Relaxed crystal structures

W3Sn2 (P4/mmm), relaxed in r2SCAN:
{"group": "P4/mmm", "cell": {"a": 3.218, "c": 9.44}, "sites": [["W", "1a", 0, 0, 0], ["W", "2h", 0.5, 0.5, 0.1591], ["Sn", "2g", 0, 0, 0.3477]]}

W3Sn2 (P-3m1), relaxed in r2SCAN:
{"group": "P-3m1", "cell": {"a": 4.512, "c": 105.26}, "sites": [["W", "2d", "1/3", "2/3", 0.0043], ["W", "2c", 0, 0, 0.013], ["W", "2d", "2/3", "1/3", 0.0216], ["W", "2d", "1/3", "2/3", 0.0303], ["W", "2c", 0, 0, 0.0389], ["W", "2d", "2/3", "1/3", 0.0476], ["W", "2d", "1/3", "2/3", 0.0562], ["W", "2c", 0, 0, 0.0648], ["W", "2d", "2/3", "1/3", 0.0735], ["W", "2d", "1/3", "2/3", 0.0821], ["W", "2c", 0, 0, 0.0908], ["W", "2d", "2/3", "1/3", 0.0994], ["W", "2d", "1/3", "2/3", 0.1081], ["W", "2c", 0, 0, 0.1167], ["W", "2d", "2/3", "1/3", 0.1254], ["W", "2d", "1/3", "2/3", 0.134], ["W", "2c", 0, 0, 0.1426], ["W", "2d", "2/3", "1/3", 0.1513], ["W", "2d", "1/3", "2/3", 0.16], ["W", "2c", 0, 0, 0.1688], ["W", "2d", "2/3", "1/3", 0.1773], ["W", "2d", "1/3", "2/3", 0.1859], ["W", "2c", 0, 0, 0.1943], ["W", "2d", "2/3", "1/3", 0.2018], ["Sn", "2d", "1/3", "2/3", 0.2134], ["Sn", "2c", 0, 0, 0.2279], ["Sn", "2c", 0, 0, 0.2567], ["Sn", "2d", "2/3", "1/3", 0.2667], ["Sn", "2d", "2/3", "1/3", 0.2938], ["Sn", "2d", "1/3", "2/3", 0.3035], ["Sn", "2d", "1/3", "2/3", 0.3305], ["Sn", "2c", 0, 0, 0.3402], ["Sn", "2c", 0, 0, 0.3671], ["Sn", "2d", "2/3", "1/3", 0.3768], ["Sn", "2d", "2/3", "1/3", 0.4037], ["Sn", "2d", "1/3", "2/3", 0.4133], ["Sn", "2d", "1/3", "2/3", 0.4404], ["Sn", "2d", "2/3", "1/3", 0.45], ["Sn", "2d", "2/3", "1/3", 0.4769], ["Sn", "2c", 0, 0, 0.4866]]}

W3Sn2 (Pmma), relaxed in r2SCAN:
{"group": "Pmma", "cell": {"a": 4.507, "b": 4.502, "c": 90.613}, "sites": [["W", "2e", 0.25, 0, 0.0087], ["W", "2f", 0.75, 0.5, 0.0087], ["W", "2e", 0.75, 0, 0.0262], ["W", "2f", 0.25, 0.5, 0.0262], ["W", "2e", 0.25, 0, 0.0435], ["W", "2f", 0.75, 0.5, 0.0435], ["W", "2e", 0.75, 0, 0.061], ["W", "2f", 0.25, 0.5, 0.061], ["W", "2e", 0.25, 0, 0.0784], ["W", "2f", 0.75, 0.5, 0.0784], ["W", "2e", 0.75, 0, 0.0958], ["W", "2f", 0.25, 0.5, 0.0958], ["W", "2e", 0.25, 0, 0.1132], ["W", "2f", 0.75, 0.5, 0.1133], ["W", "2e", 0.75, 0, 0.1306], ["W", "2f", 0.25, 0.5, 0.1307], ["W", "2e", 0.25, 0, 0.1482], ["W", "2f", 0.75, 0.5, 0.1482], ["W", "2e", 0.75, 0, 0.1652], ["W", "2f", 0.25, 0.5, 0.1653], ["W", "2e", 0.25, 0, 0.183], ["W", "2f", 0.75, 0.5, 0.1831], ["W", "2e", 0.75, 0, 0.1988], ["W", "2f", 0.25, 0.5, 0.1997], ["Sn", "2e", 0.25, 0, 0.2208], ["Sn", "2f", 0.75, 0.5, 0.2199], ["Sn", "2e", 0.75, 0, 0.2463], ["Sn", "2f", 0.75, 0.5, 0.2667], ["Sn", "2f", 0.25, 0.5, 0.2856], ["Sn", "2e", 0.25, 0, 0.3044], ["Sn", "2e", 0.75, 0, 0.323], ["Sn", "2f", 0.75, 0.5, 0.3417], ["Sn", "2f", 0.25, 0.5, 0.3603], ["Sn", "2e", 0.25, 0, 0.379], ["Sn", "2e", 0.75, 0, 0.3976], ["Sn", "2f", 0.75, 0.5, 0.4162], ["Sn", "2f", 0.25, 0.5, 0.4348], ["Sn", "2e", 0.25, 0, 0.4535], ["Sn", "2e", 0.75, 0, 0.4721], ["Sn", "2f", 0.75, 0.5, 0.4907]]}

W3Sn2 (P-3m1), no spin, relaxed in r2SCAN:
{"group": "P-3m1", "cell": {"a": 4.512, "c": 103.914}, "sites": [["W", "2d", "1/3", "2/3", 0.0044], ["W", "2c", 0, 0, 0.0131], ["W", "2d", "2/3", "1/3", 0.0219], ["W", "2d", "1/3", "2/3", 0.0307], ["W", "2c", 0, 0, 0.0394], ["W", "2d", "2/3", "1/3", 0.0482], ["W", "2d", "1/3", "2/3", 0.0569], ["W", "2c", 0, 0, 0.0657], ["W", "2d", "2/3", "1/3", 0.0744], ["W", "2d", "1/3", "2/3", 0.0832], ["W", "2c", 0, 0, 0.092], ["W", "2d", "2/3", "1/3", 0.1007], ["W", "2d", "1/3", "2/3", 0.1095], ["W", "2c", 0, 0, 0.1182], ["W", "2d", "2/3", "1/3", 0.1269], ["W", "2d", "1/3", "2/3", 0.1357], ["W", "2c", 0, 0, 0.1445], ["W", "2d", "2/3", "1/3", 0.1533], ["W", "2d", "1/3", "2/3", 0.162], ["W", "2c", 0, 0, 0.1709], ["W", "2d", "2/3", "1/3", 0.1796], ["W", "2d", "1/3", "2/3", 0.1877], ["W", "2c", 0, 0, 0.1974], ["W", "2d", "2/3", "1/3", 0.2052], ["Sn", "2d", "1/3", "2/3", 0.215], ["Sn", "2d", "2/3", "1/3", 0.2339], ["Sn", "2c", 0, 0, 0.2456], ["Sn", "2c", 0, 0, 0.2727], ["Sn", "2d", "1/3", "2/3", 0.2826], ["Sn", "2d", "1/3", "2/3", 0.3099], ["Sn", "2d", "2/3", "1/3", 0.3197], ["Sn", "2d", "2/3", "1/3", 0.3469], ["Sn", "2c", 0, 0, 0.3567], ["Sn", "2c", 0, 0, 0.3839], ["Sn", "2d", "1/3", "2/3", 0.3937], ["Sn", "2d", "1/3", "2/3", 0.4211], ["Sn", "2c", 0, 0, 0.4309], ["Sn", "2c", 0, 0, 0.4581], ["Sn", "2d", "2/3", "1/3", 0.4679], ["Sn", "2d", "2/3", "1/3", 0.4951]]}

W3Sn2 (Pmmn), relaxed in r2SCAN:
{"group": "Pmmn", "origin": 2, "cell": {"a": 3.141, "b": 3.185, "c": 165.746}, "sites": [["W", "2a", 0.25, 0.25, 0.0048], ["W", "2a", 0.75, 0.75, 0.0144], ["W", "2a", 0.25, 0.25, 0.0239], ["W", "2a", 0.75, 0.75, 0.0335], ["W", "2a", 0.25, 0.25, 0.0431], ["W", "2a", 0.75, 0.75, 0.0526], ["W", "2a", 0.25, 0.25, 0.0622], ["W", "2a", 0.75, 0.75, 0.0718], ["W", "2a", 0.25, 0.25, 0.0813], ["W", "2a", 0.75, 0.75, 0.0909], ["W", "2a", 0.25, 0.25, 0.1005], ["W", "2a", 0.75, 0.75, 0.1101], ["W", "2a", 0.25, 0.25, 0.1196], ["W", "2a", 0.75, 0.75, 0.1292], ["W", "2a", 0.25, 0.25, 0.1388], ["W", "2a", 0.75, 0.75, 0.1484], ["W", "2a", 0.25, 0.25, 0.1579], ["W", "2a", 0.75, 0.75, 0.1675], ["W", "2a", 0.25, 0.25, 0.1771], ["W", "2a", 0.75, 0.75, 0.1866], ["W", "2a", 0.25, 0.25, 0.1963], ["W", "2a", 0.75, 0.75, 0.2056], ["W", "2a", 0.25, 0.25, 0.2154], ["W", "2a", 0.75, 0.75, 0.2243], ["Sn", "2a", 0.25, 0.25, 0.2358], ["Sn", "2b", 0.25, 0.75, 0.2528], ["Sn", "2a", 0.25, 0.25, 0.2697], ["Sn", "2b", 0.25, 0.75, 0.2869], ["Sn", "2a", 0.25, 0.25, 0.3039], ["Sn", "2b", 0.25, 0.75, 0.3209], ["Sn", "2a", 0.25, 0.25, 0.338], ["Sn", "2b", 0.25, 0.75, 0.3551], ["Sn", "2a", 0.25, 0.25, 0.3721], ["Sn", "2b", 0.25, 0.75, 0.3892], ["Sn", "2a", 0.25, 0.25, 0.4062], ["Sn", "2b", 0.25, 0.75, 0.4233], ["Sn", "2a", 0.25, 0.25, 0.4404], ["Sn", "2b", 0.25, 0.75, 0.4574], ["Sn", "2a", 0.25, 0.25, 0.4744], ["Sn", "2b", 0.25, 0.75, 0.4913]]}

W3Sn2 (P-3m1), relaxed in r2SCAN:
{"group": "P-3m1", "cell": {"a": 4.512, "c": 103.917}, "sites": [["W", "2d", "1/3", "2/3", 0.0044], ["W", "2c", 0, 0, 0.0131], ["W", "2d", "2/3", "1/3", 0.0219], ["W", "2d", "1/3", "2/3", 0.0307], ["W", "2c", 0, 0, 0.0394], ["W", "2d", "2/3", "1/3", 0.0482], ["W", "2d", "1/3", "2/3", 0.0569], ["W", "2c", 0, 0, 0.0657], ["W", "2d", "2/3", "1/3", 0.0744], ["W", "2d", "1/3", "2/3", 0.0832], ["W", "2c", 0, 0, 0.0919], ["W", "2d", "2/3", "1/3", 0.1007], ["W", "2d", "1/3", "2/3", 0.1094], ["W", "2c", 0, 0, 0.1182], ["W", "2d", "2/3", "1/3", 0.1269], ["W", "2d", "1/3", "2/3", 0.1357], ["W", "2c", 0, 0, 0.1444], ["W", "2d", "2/3", "1/3", 0.1533], ["W", "2d", "1/3", "2/3", 0.162], ["W", "2c", 0, 0, 0.1709], ["W", "2d", "2/3", "1/3", 0.1796], ["W", "2d", "1/3", "2/3", 0.1877], ["W", "2c", 0, 0, 0.1974], ["W", "2d", "2/3", "1/3", 0.2052], ["Sn", "2d", "1/3", "2/3", 0.215], ["Sn", "2d", "2/3", "1/3", 0.2339], ["Sn", "2c", 0, 0, 0.2456], ["Sn", "2c", 0, 0, 0.2727], ["Sn", "2d", "1/3", "2/3", 0.2826], ["Sn", "2d", "1/3", "2/3", 0.3099], ["Sn", "2d", "2/3", "1/3", 0.3197], ["Sn", "2d", "2/3", "1/3", 0.3469], ["Sn", "2c", 0, 0, 0.3567], ["Sn", "2c", 0, 0, 0.3839], ["Sn", "2d", "1/3", "2/3", 0.3937], ["Sn", "2d", "1/3", "2/3", 0.4211], ["Sn", "2c", 0, 0, 0.4309], ["Sn", "2c", 0, 0, 0.4581], ["Sn", "2d", "2/3", "1/3", 0.4679], ["Sn", "2d", "2/3", "1/3", 0.4951]]}

W3Sn2 (Pmma), relaxed in r2SCAN:
{"group": "Pmma", "cell": {"a": 4.506, "b": 4.503, "c": 91.975}, "sites": [["W", "2e", 0.25, 0, 0.0086], ["W", "2f", 0.75, 0.5, 0.0086], ["W", "2e", 0.75, 0, 0.0258], ["W", "2f", 0.25, 0.5, 0.0258], ["W", "2e", 0.25, 0, 0.0429], ["W", "2f", 0.75, 0.5, 0.0429], ["W", "2e", 0.75, 0, 0.0601], ["W", "2f", 0.25, 0.5, 0.0601], ["W", "2e", 0.25, 0, 0.0772], ["W", "2f", 0.75, 0.5, 0.0772], ["W", "2e", 0.75, 0, 0.0944], ["W", "2f", 0.25, 0.5, 0.0945], ["W", "2e", 0.25, 0, 0.1116], ["W", "2f", 0.75, 0.5, 0.1116], ["W", "2e", 0.75, 0, 0.1287], ["W", "2f", 0.25, 0.5, 0.1288], ["W", "2e", 0.25, 0, 0.1459], ["W", "2f", 0.75, 0.5, 0.146], ["W", "2e", 0.75, 0, 0.1629], ["W", "2f", 0.25, 0.5, 0.163], ["W", "2e", 0.25, 0, 0.18], ["W", "2f", 0.75, 0.5, 0.1805], ["W", "2e", 0.75, 0, 0.1961], ["W", "2f", 0.25, 0.5, 0.1963], ["Sn", "2e", 0.25, 0, 0.2148], ["Sn", "2f", 0.25, 0.5, 0.234], ["Sn", "2f", 0.75, 0.5, 0.2522], ["Sn", "2e", 0.75, 0, 0.2706], ["Sn", "2e", 0.25, 0, 0.2891], ["Sn", "2f", 0.25, 0.5, 0.3074], ["Sn", "2f", 0.75, 0.5, 0.3258], ["Sn", "2e", 0.75, 0, 0.3441], ["Sn", "2e", 0.25, 0, 0.3625], ["Sn", "2f", 0.25, 0.5, 0.3808], ["Sn", "2f", 0.75, 0.5, 0.3992], ["Sn", "2e", 0.75, 0, 0.4175], ["Sn", "2e", 0.25, 0, 0.4358], ["Sn", "2f", 0.25, 0.5, 0.4542], ["Sn", "2f", 0.75, 0.5, 0.4725], ["Sn", "2e", 0.75, 0, 0.4908]]}

W3Sn2 (P21/m), relaxed in r2SCAN:
{"group": "P2_1/m", "cell": {"a": 3.149, "b": 3.178, "c": 62.401, "beta": 91.46}, "sites": [["W", "2e", 0.1425, 0.25, 0.2854], ["W", "2e", 0.1675, 0.25, 0.3351], ["W", "2e", 0.1929, 0.25, 0.3856], ["W", "2e", 0.2182, 0.25, 0.4364], ["W", "2e", 0.2437, 0.25, 0.4872], ["W", "2e", 0.2691, 0.25, 0.5381], ["W", "2e", 0.2944, 0.25, 0.589], ["W", "2e", 0.32, 0.25, 0.64], ["W", "2e", 0.3455, 0.25, 0.6909], ["Sn", "2e", 0.3728, 0.25, 0.7446], ["Sn", "2e", 0.398, 0.25, 0.7918], ["Sn", "2e", 0.4189, 0.25, 0.8418], ["Sn", "2e", 0.4662, 0.25, 0.9319], ["Sn", "2e", 0.5119, 0.25, 0.0226], ["Sn", "2e", 0.5575, 0.25, 0.1133]]}

W3Sn2 (Cmcm), no spin, relaxed in r2SCAN:
{"group": "Cmcm", "cell": {"a": 3.145, "b": 122.969, "c": 3.193}, "sites": [["W", "4c", 0, 0.1413, 0.25], ["W", "4c", 0, 0.1664, 0.25], ["W", "4c", 0, 0.192, 0.25], ["W", "4c", 0, 0.2178, 0.25], ["W", "4c", 0, 0.2435, 0.25], ["W", "4c", 0, 0.2693, 0.25], ["W", "4c", 0, 0.2951, 0.25], ["W", "4c", 0, 0.3209, 0.25], ["W", "4c", 0, 0.3467, 0.25], ["Sn", "4c", 0, 0.3741, 0.25], ["Sn", "4c", 0, 0.6029, 0.25], ["Sn", "4c", 0, 0.4197, 0.25], ["Sn", "4c", 0, 0.5572, 0.25], ["Sn", "4c", 0, 0.4655, 0.25], ["Sn", "4c", 0, 0.5114, 0.25]]}
